Relaxed point defects in ZnS (P63mc)

Each is one defect in a periodic cell, named by the atoms that it adds and removes. Nearby atoms may have rearranged, and its site needn't be the most stable one. Unless it was free, the lattice is the bulk crystal's, which may come from another functional.

Zn in place of one S atom (S89Zn91, charge -1, atomic moments summing to 0.6 μB), relaxed in r2SCAN:
180
Lattice="11.4306 0 0 5.7153 9.8992 0 0 0 31.1328" pbc="T T T"
Zn 3.84 0.02 0.016
Zn 7.58 0.012 0.02
Zn 11.412 6.622 0.023
Zn 5.713 9.873 0.095
S 5.707 3.311 2.328
S 13.322 3.319 2.343
S 7.618 6.609 2.324
S 15.229 6.612 2.326
S 3.821 0.012 2.365
S 7.598 0.009 2.367
S 9.522 3.318 2.352
S 11.424 6.618 2.366
S 5.714 9.889 2.419
Zn 3.794 2.217 3.111
Zn 7.609 2.215 3.115
Zn 11.42 2.213 3.125
Zn 5.704 5.511 3.095
Zn 9.513 5.511 3.121
Zn 13.327 5.509 3.121
Zn 7.636 8.795 3.13
Zn 11.42 8.806 3.144
Zn 15.214 8.8 3.129
S 5.72 5.523 5.447
S 3.815 2.224 5.461
S 7.622 2.224 5.465
S 11.434 2.221 5.472
S 9.53 5.521 5.468
S 13.342 5.519 5.468
S 7.629 8.813 5.475
S 11.432 8.819 5.484
S 15.24 8.814 5.475
Zn 3.814 0.031 6.24
Zn 7.625 0.028 6.238
Zn 11.438 0.021 6.235
Zn 5.72 3.331 6.233
Zn 9.531 3.325 6.237
Zn 13.343 3.324 6.237
Zn 3.821 6.617 6.239
Zn 7.626 6.617 6.24
Zn 11.439 6.619 6.24
S 0.004 0.007 8.572
S 3.813 0.011 8.575
S 7.624 0.012 8.573
S 5.72 3.309 8.569
S 9.528 3.306 8.571
S 13.34 3.31 8.572
S 7.624 6.607 8.574
S 11.435 6.604 8.575
S 15.243 6.605 8.573
Zn 1.909 1.112 9.346
Zn 5.721 1.114 9.349
Zn 9.533 1.11 9.348
Zn 3.818 4.408 9.348
Zn 7.627 4.409 9.348
Zn 11.436 4.407 9.348
Zn 5.72 7.71 9.347
Zn 9.533 7.71 9.347
Zn 13.342 7.711 9.347
S 1.906 1.103 11.673
S 5.719 1.105 11.678
S 9.534 1.103 11.676
S 3.814 4.401 11.675
S 7.624 4.401 11.676
S 11.435 4.402 11.676
S 5.719 7.703 11.675
S 9.528 7.701 11.676
S 13.34 7.702 11.676
Zn 3.814 2.204 12.451
Zn 7.631 2.203 12.451
Zn 11.439 2.207 12.458
Zn 5.722 5.505 12.451
Zn 9.533 5.504 12.452
Zn 13.343 5.505 12.453
Zn 7.627 8.806 12.452
Zn 11.437 8.805 12.451
Zn 15.248 8.806 12.452
S 3.812 2.194 14.774
S 7.629 2.192 14.772
S 11.436 2.202 14.779
S 5.717 5.497 14.773
S 9.535 5.498 14.775
S 13.335 5.497 14.775
S 7.627 8.8 14.775
S 11.436 8.799 14.774
S 15.244 8.801 14.775
Zn 5.724 3.294 15.539
Zn 3.813 6.602 15.547
Zn 7.629 6.601 15.546
Zn 0.008 0.003 15.554
Zn 1.915 3.301 15.559
Zn 9.532 3.301 15.558
Zn 11.439 6.605 15.563
Zn 9.536 9.898 15.564
Zn 13.342 9.898 15.565
S 1.913 3.292 17.876
S 5.724 3.277 17.855
S 9.529 3.296 17.875
S 3.812 6.593 17.866
S 7.633 6.6 17.864
S 11.439 6.603 17.883
S 5.723 9.896 17.871
S 9.54 9.888 17.884
S 13.339 9.887 17.884
Zn 3.837 4.392 18.649
Zn 7.615 4.401 18.644
Zn 5.725 7.691 18.65
Zn 1.922 1.091 18.668
Zn 5.728 1.093 18.693
Zn 9.532 1.095 18.665
Zn 11.44 4.403 18.66
Zn 9.535 7.694 18.694
Zn 13.351 7.693 18.693
S 1.913 1.094 20.985
S 5.716 1.075 21.014
S 9.519 1.092 20.983
S 3.855 4.397 20.963
S 7.581 4.399 20.958
S 11.434 4.392 20.977
S 5.713 7.669 20.966
S 9.523 7.68 21.016
S 13.342 7.68 21.015
Zn 1.941 3.313 21.731
Zn 9.488 3.313 21.728
Zn 5.714 9.864 21.742
Zn 5.716 3.264 21.831
Zn 3.818 6.572 21.807
Zn 7.606 6.576 21.804
Zn 11.429 6.574 21.809
Zn 9.515 9.881 21.815
Zn 13.34 9.881 21.813
S 11.433 0.015 24.038
S 1.972 3.343 24.02
S 9.472 3.345 24.017
S 3.803 0.003 24.132
S 7.629 0.002 24.131
S 3.834 6.607 24.122
S 7.602 6.609 24.117
S 11.438 6.598 24.128
S 5.725 3.247 24.155
Zn 11.438 2.286 24.728
Zn 5.717 5.457 24.907
Zn 9.517 5.499 24.906
Zn 13.347 5.494 24.917
Zn 7.585 8.823 24.897
Zn 11.427 8.799 24.915
Zn 15.273 8.823 24.886
Zn 3.774 2.198 24.988
Zn 7.667 2.195 24.988
Zn 11.4 2.45 27.041
S 5.714 5.365 27.235
S 9.47 5.612 27.229
S 13.374 5.571 27.242
S 7.586 8.714 27.223
S 15.259 8.71 27.217
S 11.434 8.842 27.241
S 3.647 2.101 27.294
S 7.819 2.096 27.302
Zn 5.718 1.183 27.96
Zn 3.762 4.295 27.98
Zn 7.671 4.304 27.974
Zn 11.397 4.575 27.997
Zn 5.709 7.552 27.969
Zn 13.324 7.741 28.028
Zn 9.523 7.773 28.029
Zn 1.244 0.785 28.253
Zn 10.081 0.817 28.254
S 5.716 1.126 30.338
S 3.787 4.402 30.343
S 7.628 4.397 30.338
S 5.708 7.699 30.339
S 11.419 4.453 30.375
S 9.521 7.729 30.372
S 13.318 7.722 30.373
S 1.905 1.079 30.475
S 9.518 1.08 30.495
Zn 5.702 3.316 31.106
Zn 9.535 3.318 31.126
Zn 13.3 3.314 31.116
Zn 7.613 6.597 31.098
Zn 15.227 6.602 31.102
